Relaxed point defects in SbBr3 (Pnma)

Each is one defect in a periodic cell, named by the atoms that it adds and removes. Nearby atoms may have rearranged, and its site needn't be the most stable one. Unless it was free, the lattice is the bulk crystal's, which may come from another functional.

One Br vacancy (Br35Sb12, charge +1), relaxed in r2SCAN+rVV10:
47
Lattice="-8.1194 0 -6.6986 0 -9.7739 -6.6986 -8.1194 -9.7739 6.6986" pbc="T T T"
Br -10.58 -14.128 -9.183
Br -10.672 -10.505 -9.166
Br -8.655 -7.435 -9.015
Br -4.669 -7.285 -7.689
Br -6.582 -10.494 -7.639
Sb -8.267 -12.253 -6.829
Sb -7.981 -7.596 -6.574
Sb -8.672 -1.696 -6.595
Br -9.644 -15.422 -5.793
Br -9.726 -9.321 -5.846
Br -1.298 -9.122 -5.761
Br -9.399 -5.619 -5.796
Br -11.643 -12.359 -5.684
Br -3.547 -12.339 -5.673
Br -7.579 -12.278 -4.39
Br -7.626 -2.387 -4.386
Br -13.718 -18.775 -4.349
Br -5.536 -9.153 -4.286
Br -5.595 -5.485 -4.302
Br -13.896 -15.136 -4.016
Sb -12.005 -7.322 -3.535
Sb -3.949 -7.298 -3.519
Sb -12.169 -16.959 -3.441
Sb -4.15 -12.35 -3.197
Sb -12.285 -12.245 -3.236
Sb -4.202 -2.538 -3.16
Br -10.636 -10.435 -2.467
Br -8.571 -17.057 -2.37
Br -10.66 -14.049 -2.421
Br -2.496 -4.262 -2.388
Br -2.666 -0.596 -2.401
Br -8.59 -7.405 -2.341
Br -12.669 -7.384 -1.069
Br -4.573 -7.33 -1.064
Br -14.681 -10.545 -0.969
Br -6.761 -14.055 -0.876
Br -6.553 -10.488 -0.949
Br -6.65 -4.339 -0.914
Sb -7.661 -16.54 -0.068
Sb -8.435 -11.93 -0.022
Sb -7.913 -7.333 0.09
Br -9.664 -15.318 0.918
Br -9.542 -9.266 0.873
Br -11.674 -12.228 1.078
Br -7.666 -12.125 2.368
Br -5.499 -9.155 2.367
Br -5.561 -5.532 2.441

One Br vacancy (Br35Sb12, charge -1), loosely relaxed in r2SCAN+rVV10:
47
Lattice="-8.1194 0 -6.6986 0 -9.7739 -6.6986 -8.1194 -9.7739 6.6986" pbc="T T T"
Br -8.492 -7.375 -9.38
Br -10.622 -14.088 -9.083
Br -10.697 -10.464 -9.083
Br -6.46 -10.28 -7.763
Br -6.384 -4.513 -7.721
Sb -6.803 -7.405 -7.503
Sb -8.44 -3.098 -6.694
Sb -8.468 -11.687 -6.608
Br -9.265 -9.224 -5.845
Br -1.653 -9.106 -5.797
Br -9.275 -5.547 -5.845
Br -3.471 -12.253 -5.66
Br -9.73 -15.263 -5.633
Br -11.656 -12.208 -5.631
Br -13.717 -18.951 -4.475
Br -13.665 -15.345 -4.413
Br -5.462 -9.062 -4.354
Br -7.579 -12.128 -4.266
Br -7.662 -2.56 -4.344
Br -5.613 -5.507 -4.203
Sb -12.006 -7.291 -3.513
Sb -3.894 -7.244 -3.431
Sb -4.148 -12.328 -3.204
Sb -12.368 -12.025 -3.175
Sb -4.312 -2.559 -3.18
Sb -12.683 -17.186 -2.941
Br -10.654 -10.277 -2.439
Br -2.598 -4.323 -2.398
Br -8.756 -17.1 -2.326
Br -10.833 -13.91 -2.331
Br -2.795 -0.695 -2.284
Br -8.615 -7.264 -2.242
Br -12.709 -7.321 -1.091
Br -4.608 -7.344 -1.001
Br -6.681 -14.009 -0.935
Br -14.975 -10.756 -0.943
Br -6.526 -10.385 -0.929
Br -6.79 -3.991 -0.819
Sb -8.241 -12.109 -0.162
Sb -8.099 -17.125 0.115
Sb -8.005 -7.144 0.221
Br -9.729 -15.269 0.855
Br -9.527 -9.097 0.964
Br -11.648 -12.208 1.102
Br -7.616 -12.161 2.297
Br -5.56 -9.092 2.409
Br -5.533 -5.465 2.42

One Br vacancy (Br35Sb12, atomic moments summing to 0.5 μB), loosely relaxed in r2SCAN+rVV10:
47
Lattice="-8.1194 0 -6.6986 0 -9.7739 -6.6986 -8.1194 -9.7739 6.6986" pbc="T T T"
Br -10.569 -14.131 -9.12
Br -8.686 -7.374 -9.053
Br -10.679 -10.483 -9.032
Br -6.59 -10.405 -7.659
Br -6.618 -4.252 -7.703
Sb -8.313 -2.489 -6.91
Sb -8.186 -12.251 -6.81
Sb -7.974 -7.34 -6.617
Br -1.597 -9.092 -5.751
Br -9.608 -5.536 -5.826
Br -9.528 -15.293 -5.704
Br -9.568 -9.134 -5.748
Br -11.604 -12.235 -5.635
Br -3.492 -12.247 -5.601
Br -7.654 -2.443 -4.459
Br -13.765 -18.966 -4.38
Br -7.511 -12.183 -4.366
Br -5.438 -9.079 -4.397
Br -13.739 -15.294 -4.345
Br -5.622 -5.444 -4.304
Sb -3.92 -7.202 -3.548
Sb -12.003 -7.352 -3.449
Sb -12.295 -17.139 -3.315
Sb -4.266 -2.387 -3.252
Sb -12.319 -12.184 -3.197
Sb -4.125 -12.335 -3.145
Br -2.613 -4.201 -2.452
Br -10.772 -14.052 -2.365
Br -10.642 -10.409 -2.407
Br -2.669 -0.577 -2.361
Br -8.722 -17.071 -2.299
Br -8.572 -7.343 -2.279
Br -4.573 -7.322 -1.098
Br -14.861 -10.401 -1.01
Br -6.521 -10.417 -0.984
Br -12.717 -7.397 -1.019
Br -6.611 -14.048 -0.945
Br -6.511 -4.246 -0.879
Sb -8.201 -12.185 -0.193
Sb -8.046 -17.084 0.144
Sb -7.907 -7.329 0.177
Br -9.658 -15.244 0.924
Br -11.629 -12.12 1.024
Br -9.526 -9.138 0.968
Br -7.57 -12.188 2.265
Br -5.511 -9.155 2.399
Br -5.524 -5.543 2.453

Te in place of one Sb atom (Br36Sb11Te, charge +1), loosely relaxed in r2SCAN+rVV10:
48
Lattice="-8.123 0 -6.6979 0 -9.7704 -6.6979 -8.123 -9.7704 6.6979" pbc="T T T"
Br -10.75 -13.98 -9.051
Br -10.656 -10.349 -9.104
Br -8.576 -7.338 -8.981
Br -4.516 -7.314 -7.794
Br -6.613 -10.33 -7.597
Br -6.509 -4.285 -7.627
Sb -8.265 -12.149 -6.812
Sb -8.366 -2.793 -6.748
Sb -7.894 -7.425 -6.548
Br -1.633 -9.362 -5.82
Br -9.493 -5.471 -5.767
Br -9.607 -15.227 -5.709
Br -9.655 -9.07 -5.727
Br -11.628 -12.161 -5.586
Br -3.535 -12.213 -5.618
Br -7.595 -12.137 -4.37
Br -7.593 -2.51 -4.355
Br -13.734 -18.943 -4.317
Br -13.668 -15.27 -4.341
Br -5.54 -9.121 -4.256
Br -5.51 -5.517 -4.28
Sb -12.09 -17.107 -3.576
Sb -12.17 -7.262 -3.419
Sb -3.892 -7.329 -3.448
Sb -4.118 -2.605 -3.279
Sb -4.219 -12.144 -3.15
Sb -12.27 -12.167 -3.14
Br -2.375 -4.348 -2.57
Br -2.587 -0.719 -2.455
Br -10.63 -13.975 -2.353
Br -10.72 -10.283 -2.361
Br -8.621 -17.2 -2.284
Br -8.695 -7.214 -2.313
Br -6.648 -13.844 -1.037
Br -12.901 -7.219 -0.956
Br -4.535 -7.195 -1.007
Br -14.947 -10.461 -0.915
Br -6.487 -10.205 -0.886
Br -6.622 -4.177 -0.913
Sb -8.187 -11.985 -0.21
Te -7.928 -17.634 0.061
Sb -7.972 -7.241 0.116
Br -9.596 -9.067 0.93
Br -9.2 -15.634 1.014
Br -11.562 -12.298 0.982
Br -7.572 -12.19 2.246
Br -5.637 -5.448 2.433
Br -5.641 -9.082 2.485

Te in place of one Sb atom (Br36Sb11Te, charge -1), loosely relaxed in r2SCAN+rVV10:
48
Lattice="-8.123 0 -6.6979 0 -9.7704 -6.6979 -8.123 -9.7704 6.6979" pbc="T T T"
Br -10.77 -13.946 -9.08
Br -10.628 -10.341 -9.044
Br -8.584 -7.357 -8.749
Br -4.413 -7.388 -7.74
Br -6.577 -10.334 -7.629
Br -6.677 -4.333 -7.607
Sb -8.238 -12.122 -6.878
Sb -8.175 -2.335 -6.872
Sb -8.032 -7.314 -6.285
Br -9.702 -15.234 -5.855
Br -1.19 -9.245 -5.773
Br -11.693 -12.208 -5.678
Br -3.447 -12.126 -5.634
Br -9.635 -9.191 -5.567
Br -9.685 -5.478 -5.646
Te -15.643 -17.139 -5.317
Br -13.499 -18.851 -4.425
Br -7.575 -12.197 -4.427
Br -7.489 -2.479 -4.422
Br -13.658 -15.196 -4.32
Br -5.422 -9.105 -4.306
Br -5.509 -5.514 -4.273
Sb -12.117 -7.225 -3.628
Sb -3.809 -7.259 -3.468
Sb -11.471 -16.917 -3.342
Sb -12.514 -12.443 -3.283
Sb -4.196 -12.074 -3.202
Sb -4.192 -2.572 -3.193
Br -8.954 -17.245 -2.564
Br -10.724 -14.208 -2.488
Br -2.534 -4.373 -2.374
Br -2.588 -0.751 -2.396
Br -10.901 -10.65 -2.347
Br -8.74 -7.275 -2.295
Br -12.901 -7.315 -1.243
Br -14.573 -10.495 -1.09
Br -4.624 -7.339 -1.072
Br -6.456 -13.922 -1.016
Br -6.921 -10.322 -1.04
Br -6.678 -4.201 -1.015
Sb -8.287 -12.395 -0.186
Sb -8.166 -7.431 0.182
Br -9.974 -9.104 0.794
Br -9.346 -15.212 0.913
Br -11.625 -12.312 1.063
Br -7.608 -12.035 2.244
Br -5.527 -9.08 2.184
Br -5.616 -5.409 2.273

Te in place of one Sb atom (Br36Sb11Te, atomic moments summing to 0.7 μB), relaxed in r2SCAN+rVV10:
48
Lattice="-8.123 0 -6.6979 0 -9.7704 -6.6979 -8.123 -9.7704 6.6979" pbc="T T T"
Br -10.717 -14.082 -9.088
Br -8.558 -7.351 -8.98
Br -10.845 -10.494 -8.923
Br -4.505 -7.335 -7.811
Br -6.539 -10.371 -7.627
Br -6.575 -4.254 -7.64
Sb -8.218 -12.149 -6.861
Sb -8.326 -2.641 -6.694
Sb -7.887 -7.35 -6.546
Br -9.673 -15.225 -5.809
Br -9.566 -9.113 -5.755
Br -9.535 -5.52 -5.745
Br -3.565 -12.294 -5.611
Br -11.644 -12.131 -5.625
Br -1.426 -9.431 -5.171
Br -7.607 -12.181 -4.396
Br -13.597 -18.947 -4.341
Br -13.672 -15.266 -4.328
Br -5.538 -9.127 -4.267
Br -5.426 -5.519 -4.286
Br -7.433 -2.604 -4.319
Sb -12.027 -17.072 -3.589
Sb -3.858 -7.374 -3.463
Sb -12.104 -7.324 -3.394
Sb -4.287 -12.33 -3.167
Sb -12.327 -12.124 -3.188
Sb -4.016 -2.494 -3.178
Br -8.553 -16.767 -2.659
Br -2.332 -4.298 -2.495
Br -10.674 -13.898 -2.386
Br -10.719 -10.274 -2.403
Br -2.424 -0.653 -2.365
Br -8.623 -7.251 -2.295
Br -6.671 -13.865 -0.98
Br -12.9 -7.261 -0.993
Br -4.55 -7.234 -1.02
Br -14.981 -10.434 -0.929
Br -6.501 -10.211 -0.882
Br -6.598 -4.214 -0.928
Te -8.363 -17.564 -0.161
Sb -8.211 -11.984 -0.209
Sb -8.002 -7.266 0.167
Br -9.602 -15.578 0.836
Br -9.652 -9.099 0.889
Br -11.524 -12.261 1.056
Br -7.605 -12.191 2.245
Br -5.556 -5.495 2.399
Br -5.648 -9.099 2.498

Te in place of one Sb atom (Br36Sb11Te, charge -2, atomic moments summing to 0.6 μB), relaxed in r2SCAN+rVV10:
48
Lattice="-8.123 0 -6.6979 0 -9.7704 -6.6979 -8.123 -9.7704 6.6979" pbc="T T T"
Br -10.578 -10.298 -9.118
Br -10.798 -13.916 -8.981
Br -8.518 -7.292 -8.89
Br -6.312 -10.325 -7.664
Br -4.267 -7.258 -7.722
Br -6.834 -4.412 -7.405
Sb -8.137 -11.901 -6.845
Sb -8.585 -2.056 -6.62
Sb -7.795 -6.93 -6.49
Br -1.603 -9.531 -5.98
Br -9.717 -15.284 -5.846
Br -11.611 -12.124 -5.743
Br -9.253 -9.163 -5.705
Br -9.743 -5.566 -5.562
Te -15.552 -17.02 -5.452
Br -3.709 -12.394 -5.533
Br -13.447 -18.625 -4.457
Br -7.498 -12.247 -4.403
Br -5.448 -9.132 -4.277
Br -7.643 -2.356 -4.261
Br -13.513 -14.884 -4.175
Br -5.482 -5.556 -4.184
Sb -12.031 -7.605 -3.622
Sb -11.388 -16.71 -3.357
Sb -12.471 -12.341 -3.365
Sb -3.793 -7.36 -3.429
Sb -4.246 -2.646 -3.235
Sb -4.229 -12.059 -3.064
Br -8.892 -17.23 -2.602
Br -10.57 -14 -2.492
Br -10.759 -10.502 -2.462
Br -2.67 -0.778 -2.509
Br -2.513 -4.353 -2.399
Br -8.688 -7.283 -2.271
Br -12.799 -7.389 -1.244
Br -6.502 -13.963 -1.04
Br -14.777 -10.556 -0.976
Br -4.565 -7.388 -1.023
Br -6.723 -4.164 -0.967
Br -6.948 -10.376 -0.947
Sb -8.382 -12.5 -0.165
Sb -8.18 -7.503 0.216
Br -9.412 -15.227 0.801
Br -10.014 -9.14 0.811
Br -11.726 -12.354 0.997
Br -5.475 -5.74 2.235
Br -7.737 -12.172 2.277
Br -5.662 -9.346 2.361

Te in place of one Sb atom (Br36Sb11Te, charge -3), relaxed in r2SCAN+rVV10:
48
Lattice="-8.123 0 -6.6979 0 -9.7704 -6.6979 -8.123 -9.7704 6.6979" pbc="T T T"
Br -10.712 -14.323 -9.054
Br -8.458 -7.322 -9.044
Br -10.812 -10.75 -8.929
Br -4.369 -7.095 -7.964
Br -6.748 -10.355 -7.681
Br -6.371 -4.325 -7.699
Sb -8.375 -12.596 -6.764
Sb -8.167 -2.695 -6.8
Sb -7.76 -7.586 -6.611
Br -9.282 -14.997 -5.87
Br -9.606 -9.139 -5.804
Br -9.343 -5.628 -5.817
Br -11.711 -11.889 -5.736
Te -1.377 -7.607 -5.738
Br -3.642 -12.761 -5.58
Br -1.626 -10.185 -5.545
Br -5.131 -9.358 -4.613
Br -4.988 -5.747 -4.491
Br -13.201 -14.912 -4.39
Br -7.53 -12.09 -4.403
Br -13.671 -18.789 -4.307
Br -7.325 -2.86 -4.35
Sb -3.456 -7.632 -3.685
Sb -11.312 -17.185 -3.517
Sb -12.52 -12.402 -3.374
Sb -12.222 -7.485 -3.322
Sb -4.532 -1.704 -3.261
Sb -4.312 -12.597 -3.155
Br -8.88 -16.749 -2.607
Br -11.047 -10.142 -2.491
Br -8.284 -7.229 -2.525
Br -10.502 -13.644 -2.407
Br -2.876 -3.611 -2.23
Br -14.91 -10.497 -0.951
Br -6.441 -4.158 -1.041
Br -6.784 -10.22 -0.94
Br -13.052 -7.314 -0.948
Br -6.834 -13.791 -0.841
Br -4.713 -7.286 -0.75
Sb -7.407 -7.709 -0.164
Sb -8.685 -12.332 0.135
Br -9.735 -8.908 0.709
Br -11.893 -11.847 1.023
Br -9.767 -14.54 1.174
Br -7.704 -11.945 2.465
Br -5.916 -9.072 2.518
Br -5.743 -5.514 2.638
Br -10.591 -9.956 4.14

Te in place of one Sb atom (Br36Sb11Te, charge +1), relaxed in HSE06:
48
Lattice="-8.123 0 -6.6979 0 -9.7704 -6.6979 -8.123 -9.7704 6.6979" pbc="T T T"
Br -10.752 -13.974 -9.072
Br -10.666 -10.358 -9.113
Br -8.605 -7.338 -8.952
Br -4.567 -7.328 -7.834
Br -6.63 -10.337 -7.584
Br -6.504 -4.247 -7.612
Sb -8.242 -12.153 -6.814
Sb -8.338 -2.757 -6.759
Sb -7.922 -7.408 -6.542
Br -1.634 -9.356 -5.833
Br -9.477 -5.47 -5.793
Br -9.594 -15.255 -5.717
Br -9.655 -9.05 -5.737
Br -11.605 -12.158 -5.562
Br -3.504 -12.201 -5.589
Br -7.566 -12.146 -4.4
Br -7.568 -2.511 -4.392
Br -13.744 -18.909 -4.325
Br -13.675 -15.279 -4.327
Br -5.503 -5.516 -4.264
Br -5.536 -9.096 -4.24
Sb -12.114 -17.102 -3.587
Sb -12.187 -7.275 -3.416
Sb -3.913 -7.316 -3.448
Sb -4.102 -2.606 -3.275
Sb -4.196 -12.146 -3.152
Sb -12.262 -12.163 -3.144
Br -2.39 -4.342 -2.572
Br -2.586 -0.735 -2.477
Br -10.648 -13.958 -2.369
Br -10.721 -10.308 -2.379
Br -8.73 -7.232 -2.276
Br -8.625 -17.23 -2.226
Br -6.644 -13.81 -1.032
Br -12.94 -7.241 -0.997
Br -4.576 -7.218 -1.039
Br -14.973 -10.459 -0.907
Br -6.488 -10.201 -0.874
Br -6.621 -4.167 -0.902
Sb -8.166 -11.968 -0.214
Te -7.938 -17.645 0.093
Sb -7.984 -7.247 0.117
Br -9.568 -9.064 0.938
Br -9.165 -15.669 1.017
Br -11.542 -12.296 1.014
Br -7.537 -12.186 2.213
Br -5.627 -5.48 2.441
Br -5.631 -9.086 2.495

Te in place of one Sb atom (Br36Sb11Te, atomic moments summing to 0.7 μB), relaxed in HSE06:
48
Lattice="-8.123 0 -6.6979 0 -9.7704 -6.6979 -8.123 -9.7704 6.6979" pbc="T T T"
Br -10.724 -14.074 -9.106
Br -10.849 -10.513 -8.939
Br -8.584 -7.351 -8.946
Br -4.533 -7.337 -7.851
Br -6.554 -10.383 -7.605
Br -6.591 -4.23 -7.625
Sb -8.211 -12.154 -6.865
Sb -8.312 -2.622 -6.696
Sb -7.903 -7.344 -6.541
Br -9.657 -15.242 -5.821
Br -9.554 -9.101 -5.763
Br -9.525 -5.526 -5.757
Br -3.537 -12.282 -5.568
Br -11.619 -12.131 -5.592
Br -1.398 -9.408 -5.17
Br -7.577 -12.186 -4.434
Br -7.421 -2.586 -4.354
Br -13.592 -18.916 -4.318
Br -13.681 -15.304 -4.305
Br -5.533 -9.114 -4.264
Br -5.41 -5.524 -4.274
Sb -12.024 -17.07 -3.594
Sb -3.876 -7.375 -3.463
Sb -12.122 -7.326 -3.401
Sb -4.268 -12.328 -3.161
Sb -12.32 -12.125 -3.188
Sb -4.01 -2.491 -3.178
Br -8.56 -16.754 -2.615
Br -2.352 -4.282 -2.496
Br -10.695 -13.889 -2.396
Br -10.738 -10.29 -2.417
Br -2.438 -0.672 -2.377
Br -8.646 -7.266 -2.268
Br -4.575 -7.238 -1.05
Br -6.67 -13.843 -0.983
Br -12.901 -7.26 -1.025
Br -14.998 -10.443 -0.917
Br -6.517 -10.234 -0.871
Br -6.61 -4.205 -0.907
Te -8.384 -17.577 -0.166
Sb -8.199 -11.995 -0.204
Sb -8.013 -7.267 0.162
Br -9.598 -15.619 0.807
Br -9.638 -9.084 0.871
Br -11.508 -12.256 1.088
Br -7.581 -12.179 2.224
Br -5.533 -5.501 2.405
Br -5.625 -9.099 2.496

Te in place of one Sb atom (Br36Sb11Te, charge -1), loosely relaxed in HSE06:
48
Lattice="-8.123 0 -6.6979 0 -9.7704 -6.6979 -8.123 -9.7704 6.6979" pbc="T T T"
Br -10.782 -13.937 -9.099
Br -10.636 -10.348 -9.06
Br -8.614 -7.359 -8.717
Br -4.379 -7.366 -7.772
Br -6.591 -10.353 -7.62
Br -6.69 -4.308 -7.606
Sb -8.22 -12.135 -6.877
Sb -8.151 -2.337 -6.869
Sb -8.049 -7.301 -6.29
Br -9.71 -15.255 -5.869
Br -1.164 -9.184 -5.772
Br -11.653 -12.223 -5.65
Br -3.431 -12.128 -5.601
Br -9.613 -9.171 -5.572
Br -9.677 -5.488 -5.633
Te -15.657 -17.12 -5.285
Br -7.551 -12.199 -4.455
Br -7.46 -2.463 -4.452
Br -13.478 -18.848 -4.408
Br -13.667 -15.147 -4.311
Br -5.408 -9.096 -4.314
Br -5.49 -5.516 -4.267
Sb -12.138 -7.254 -3.611
Sb -3.836 -7.268 -3.474
Sb -11.524 -16.896 -3.385
Sb -12.494 -12.459 -3.295
Sb -4.176 -12.071 -3.201
Sb -4.174 -2.543 -3.197
Br -9.051 -17.234 -2.572
Br -10.731 -14.193 -2.505
Br -10.909 -10.682 -2.361
Br -2.544 -4.332 -2.391
Br -2.577 -0.759 -2.395
Br -8.75 -7.29 -2.274
Br -12.906 -7.318 -1.25
Br -14.58 -10.502 -1.072
Br -4.64 -7.337 -1.101
Br -6.466 -13.919 -1.009
Br -6.931 -10.362 -1.032
Br -6.684 -4.202 -0.996
Sb -8.274 -12.4 -0.19
Sb -8.201 -7.433 0.184
Br -9.981 -9.101 0.777
Br -9.328 -15.26 0.924
Br -11.584 -12.321 1.093
Br -7.6 -12.055 2.211
Br -5.535 -9.083 2.211
Br -5.6 -5.446 2.296

Te in place of one Sb atom (Br36Sb11Te, charge -2, atomic moments summing to 0.6 μB), relaxed in HSE06:
48
Lattice="-8.123 0 -6.6979 0 -9.7704 -6.6979 -8.123 -9.7704 6.6979" pbc="T T T"
Br -10.601 -10.295 -9.124
Br -10.814 -13.894 -8.974
Br -8.541 -7.276 -8.857
Br -4.279 -7.243 -7.77
Br -6.301 -10.321 -7.65
Br -6.876 -4.409 -7.385
Sb -8.108 -11.884 -6.854
Sb -8.576 -2.059 -6.623
Sb -7.819 -6.922 -6.486
Br -1.547 -9.545 -5.986
Br -9.689 -15.289 -5.857
Br -11.577 -12.151 -5.698
Br -9.224 -9.144 -5.723
Br -9.761 -5.59 -5.568
Br -3.682 -12.375 -5.493
Te -15.553 -16.983 -5.424
Br -13.417 -18.575 -4.45
Br -7.471 -12.221 -4.437
Br -5.453 -9.112 -4.259
Br -7.62 -2.339 -4.296
Br -13.514 -14.868 -4.165
Br -5.48 -5.563 -4.194
Sb -12.061 -7.637 -3.611
Sb -11.438 -16.698 -3.389
Sb -3.821 -7.349 -3.435
Sb -12.439 -12.363 -3.347
Sb -4.226 -2.643 -3.237
Sb -4.216 -12.046 -3.06
Br -8.988 -17.243 -2.616
Br -10.581 -14.01 -2.502
Br -10.771 -10.522 -2.459
Br -2.665 -0.805 -2.501
Br -2.538 -4.354 -2.417
Br -8.705 -7.298 -2.232
Br -12.832 -7.409 -1.259
Br -4.589 -7.38 -1.052
Br -6.489 -13.954 -1.032
Br -14.775 -10.598 -0.977
Br -6.743 -4.134 -0.978
Br -6.96 -10.402 -0.942
Sb -8.348 -12.499 -0.175
Sb -8.203 -7.504 0.228
Br -9.381 -15.241 0.8
Br -10.005 -9.144 0.808
Br -11.692 -12.354 1.03
Br -7.7 -12.184 2.238
Br -5.458 -5.774 2.238
Br -5.662 -9.357 2.368

Te in place of one Sb atom (Br36Sb11Te, charge -3), relaxed in HSE06:
48
Lattice="-8.123 0 -6.6979 0 -9.7704 -6.6979 -8.123 -9.7704 6.6979" pbc="T T T"
Br -10.721 -14.334 -9.049
Br -8.478 -7.345 -9.017
Br -10.828 -10.79 -8.938
Br -4.353 -7.095 -7.995
Br -6.786 -10.362 -7.658
Br -6.393 -4.316 -7.712
Sb -8.35 -12.599 -6.762
Sb -8.142 -2.697 -6.793
Sb -7.791 -7.607 -6.613
Br -9.225 -14.993 -5.901
Br -9.626 -9.134 -5.817
Br -9.313 -5.65 -5.823
Br -11.692 -11.924 -5.711
Te -1.42 -7.587 -5.708
Br -3.604 -12.757 -5.532
Br -1.603 -10.142 -5.53
Br -5.108 -9.353 -4.649
Br -4.948 -5.764 -4.517
Br -13.152 -14.917 -4.365
Br -7.503 -12.117 -4.427
Br -7.306 -2.837 -4.382
Br -13.664 -18.764 -4.274
Sb -3.477 -7.649 -3.69
Sb -11.333 -17.192 -3.523
Sb -12.499 -12.416 -3.374
Sb -12.251 -7.493 -3.322
Sb -4.529 -1.657 -3.243
Sb -4.286 -12.611 -3.134
Br -8.923 -16.75 -2.601
Br -11.095 -10.169 -2.503
Br -8.3 -7.257 -2.474
Br -10.482 -13.618 -2.432
Br -2.891 -3.527 -2.238
Br -13.055 -7.346 -0.962
Br -6.425 -4.116 -1.042
Br -14.905 -10.528 -0.939
Br -6.814 -10.209 -0.911
Br -6.842 -13.762 -0.839
Br -4.772 -7.3 -0.796
Sb -7.419 -7.737 -0.15
Sb -8.681 -12.334 0.129
Br -9.74 -8.891 0.691
Br -9.768 -14.516 1.131
Br -11.903 -11.822 1.07
Br -7.678 -11.96 2.416
Br -5.929 -9.061 2.526
Br -5.717 -5.543 2.661
Br -10.604 -9.928 4.118

One interstitial H atom (Br36HSb12, charge +1), relaxed in r2SCAN+rVV10:
49
Lattice="-8.123 0 -6.6979 0 -9.7704 -6.6979 -8.123 -9.7704 6.6979" pbc="T T T"
Br -10.651 -13.889 -9.119
Br -10.752 -10.265 -9.124
Br -8.578 -7.3 -8.997
H -3.468 -9.459 -8.376
Br -4.502 -7.382 -7.911
Br -6.59 -10.392 -7.713
Br -6.492 -4.243 -7.543
Sb -8.24 -12.161 -6.865
Sb -8.171 -2.467 -6.813
Sb -7.942 -7.306 -6.536
Br -9.662 -15.198 -5.802
Br -9.574 -9.11 -5.762
Br -11.686 -12.11 -5.682
Br -3.516 -12.147 -5.655
Br -1.463 -9.083 -5.724
Br -9.548 -5.478 -5.737
Br -13.605 -18.77 -4.445
Br -7.578 -12.123 -4.421
Br -13.929 -15.136 -4.273
Br -5.54 -9.022 -4.312
Br -7.536 -2.334 -4.341
Br -5.386 -5.475 -4.205
Sb -12.124 -16.832 -3.729
Sb -12.088 -7.28 -3.505
Sb -3.695 -7.557 -3.322
Sb -4.486 -3.057 -3.315
Sb -4.247 -12.199 -3.24
Sb -12.396 -12.123 -3.243
Br -10.779 -13.963 -2.477
Br -8.737 -17.049 -2.357
Br -10.765 -10.336 -2.395
Br -2.443 -4.286 -2.408
Br -8.704 -7.272 -2.303
Br -2.615 -0.711 -2.277
Br -12.766 -7.237 -1.064
Br -14.757 -10.395 -0.985
Br -6.72 -10.31 -0.951
Br -4.551 -7.316 -0.97
Br -6.693 -13.924 -0.944
Br -6.622 -4.257 -0.909
Sb -8.344 -12.13 -0.162
Sb -8.033 -17.001 0.078
Sb -8.073 -7.302 0.155
Br -9.717 -15.258 0.889
Br -9.763 -9.057 0.948
Br -11.728 -12.22 1.099
Br -7.708 -12.074 2.302
Br -5.628 -9.053 2.399
Br -5.559 -5.413 2.424

One interstitial H atom (Br36HSb12, charge -1), loosely relaxed in r2SCAN+rVV10:
49
Lattice="-8.123 0 -6.6979 0 -9.7704 -6.6979 -8.123 -9.7704 6.6979" pbc="T T T"
Br -10.561 -14.012 -9.205
Br -10.833 -10.431 -8.99
Br -8.616 -7.292 -8.966
Br -4.326 -7.299 -7.721
Br -6.603 -10.348 -7.619
Br -6.573 -4.176 -7.617
Sb -8.244 -12.199 -6.89
Sb -8.211 -2.375 -6.779
Sb -7.929 -7.32 -6.529
Br -9.895 -15.222 -5.971
Br -9.575 -9.13 -5.767
Br -9.55 -5.494 -5.76
Br -11.631 -12.23 -5.682
Br -3.52 -12.151 -5.659
H -15.249 -17.097 -5.512
Br -1.456 -9.216 -5.464
Br -7.589 -12.29 -4.442
Br -5.626 -9.178 -4.268
Br -5.571 -5.529 -4.282
Br -7.482 -2.413 -4.342
Br -13.454 -18.908 -4.181
Br -13.517 -15.237 -4.18
Sb -11.789 -17.038 -3.496
Sb -4 -7.369 -3.467
Sb -11.878 -7.35 -3.508
Br -8.392 -17.088 -3.41
Sb -12.221 -12.317 -3.211
Sb -4.205 -12.316 -3.218
Sb -4.103 -2.246 -3.067
Br -10.597 -10.484 -2.458
Br -10.492 -14.069 -2.44
Br -2.62 -4.18 -2.252
Br -8.661 -7.364 -2.205
Br -12.818 -7.324 -1.149
Br -6.695 -10.51 -0.981
Br -4.69 -7.334 -1.036
Br -6.634 -4.225 -0.981
Br -6.731 -14.159 -0.909
Br -14.772 -10.291 -0.902
Sb -8.296 -12.286 -0.095
Sb -8.347 -17.105 -0.026
Sb -8.202 -7.365 0.497
Br -9.933 -9.236 0.747
Br -9.617 -15.245 1.226
Br -11.675 -12.262 1.16
Br -7.516 -12.189 2.327
Br -5.302 -9.184 2.257
Br -5.295 -5.491 2.255
Br -10.408 -10.336 4.301
